Relaxed surfaces of Sr3Zn4Cu4 (Immm)

Miller indices refer to the conventional cell with roughly a = 15.2 Å, b = 7.1 Å, c = 4.3 Å. A slab's termination, or an adsorbate's site, needn't be the most stable one. Unless it was free, the lattice is the bulk crystal's, which may come from another functional.

A (411) slab (16 Cu, 12 Sr and 16 Zn atoms), relaxed in r2SCAN+rVV10 with the first 20 atoms held:
44
Lattice="8.3165 0 0 0.3753 10.2842 0 0 0 24.9419" pbc="T T F"
Cu 0.079 1.798 10.739
Cu 7.558 6.133 10.831
Sr 0.375 8.964 11.101
Sr 5.292 1.333 11.186
Zn 5.315 4.823 11.161
Zn 5.643 8.128 11.212
Sr 2.267 3.987 11.272
Cu 3.4 6.818 11.542
Cu 2.187 0.869 11.634
Zn 7.535 3.845 12.103
Zn 1.157 6.439 12.839
Cu 6.504 9.415 13.308
Cu 5.292 3.466 13.4
Zn 3.048 2.156 13.73
Sr 6.425 6.297 13.67
Sr 8.316 1.32 13.841
Zn 3.377 5.461 13.781
Sr 3.4 8.951 13.756
Cu 1.133 4.151 14.111
Cu 8.612 8.486 14.203
Zn 5.507 1.521 8.101
Sr 2.35 1.216 8.248
Cu 2.342 4.468 8.405
Sr 4.377 6.733 8.443
Cu 1.478 8.704 8.52
Zn 7.594 0.239 8.618
Sr 7.518 4.029 8.67
Zn 7.447 7.7 8.701
Cu 4.454 3.555 9.037
Cu 5.696 9.484 9.008
Zn 1.415 6.464 9.579
Zn 3.436 9.124 10.26
Zn 5.255 1.16 14.682
Zn 7.277 3.82 15.363
Cu 2.996 0.8 15.934
Cu 4.238 6.729 15.905
Zn 1.245 2.585 16.241
Sr 1.174 6.255 16.271
Zn 1.097 10.045 16.324
Cu 7.214 1.58 16.422
Sr 4.314 3.552 16.499
Cu 6.349 5.817 16.537
Sr 6.342 9.069 16.693
Zn 3.184 8.763 16.841

A (100) slab (8 Cu, 6 Sr and 8 Zn atoms), relaxed in r2SCAN+rVV10:
22
Lattice="4.3418 0 0 0 7.0931 0 0 0 28.6835" pbc="T T F"
Cu 0 3.547 8.042
Sr 0 0 8.466
Zn 2.171 2.345 8.596
Zn 2.171 4.748 8.596
Cu 2.171 1.197 10.751
Cu 2.171 5.896 10.751
Sr 0 3.547 10.976
Sr 0 0 12.57
Zn 2.171 2.226 13.269
Zn 2.171 4.867 13.269
Cu 0 3.547 13.959
Cu 2.171 0 14.725
Zn 0 1.321 15.415
Zn 0 5.772 15.415
Sr 2.171 3.547 16.114
Sr 2.171 0 17.708
Cu 0 2.35 17.933
Cu 0 4.743 17.933
Zn 0 1.201 20.087
Zn 0 5.892 20.087
Sr 2.171 3.547 20.217
Cu 2.171 0 20.642

A (310) slab (24 Cu, 18 Sr and 24 Zn atoms), relaxed in r2SCAN+rVV10 with the first 28 atoms held:
66
Lattice="4.3418 0 0 0 25.6214 0 0 0 27.252" pbc="T T F"
Sr 2.171 5.86 11.255
Sr 0 18.671 11.255
Sr 2.171 9.865 11.651
Sr 0 22.676 11.651
Sr 0 1.06 12.046
Sr 2.171 13.87 12.046
Zn 2.171 3.203 12.881
Zn 0 7.446 12.922
Cu 0 11.784 12.938
Zn 0 16.014 12.881
Zn 2.171 20.257 12.922
Cu 2.171 24.595 12.938
Cu 0 4.658 13.048
Cu 2.171 17.468 13.048
Cu 2.171 8.153 14.204
Cu 0 20.964 14.204
Cu 2.171 1.026 14.314
Zn 2.171 5.364 14.33
Cu 0 13.837 14.314
Zn 0 18.175 14.33
Zn 0 9.608 14.371
Zn 2.171 22.418 14.371
Sr 2.171 11.751 15.206
Sr 0 24.562 15.206
Sr 0 2.946 15.601
Sr 2.171 15.756 15.601
Sr 0 6.951 15.997
Sr 2.171 19.761 15.997
Sr 2.171 3.864 7.804
Sr 2.171 8.277 8.013
Sr 0 21.115 8.08
Zn 0 1.487 9.044
Cu 0 5.951 9.023
Cu 2.171 18.791 9.148
Cu 2.171 11.699 9.195
Zn 2.171 14.236 9.15
Cu 0 24.566 9.172
Zn 0 10.399 9.297
Zn 2.171 23.273 9.338
Zn 2.171 0.151 9.479
Zn 0 12.866 9.636
Cu 0 15.302 10.202
Zn 0 3.763 10.33
Cu 0 8.029 10.264
Zn 2.171 16.556 10.312
Cu 2.171 20.894 10.275
Cu 2.171 2.472 10.357
Zn 2.171 9.047 16.922
Cu 0 10.339 16.895
Zn 0 21.876 16.94
Cu 2.171 4.782 16.988
Cu 0 17.539 16.977
Cu 2.171 23.13 17.05
Zn 2.171 25.566 17.616
Zn 0 12.66 17.773
Zn 0 15.159 17.914
Zn 2.171 2.412 17.955
Cu 0 1.112 18.057
Cu 2.171 13.866 18.08
Cu 0 19.641 18.104
Zn 0 24.196 18.102
Cu 2.171 6.86 18.229
Zn 2.171 11.323 18.208
Sr 0 4.534 19.239
Sr 2.171 17.317 19.172
Sr 0 8.947 19.448
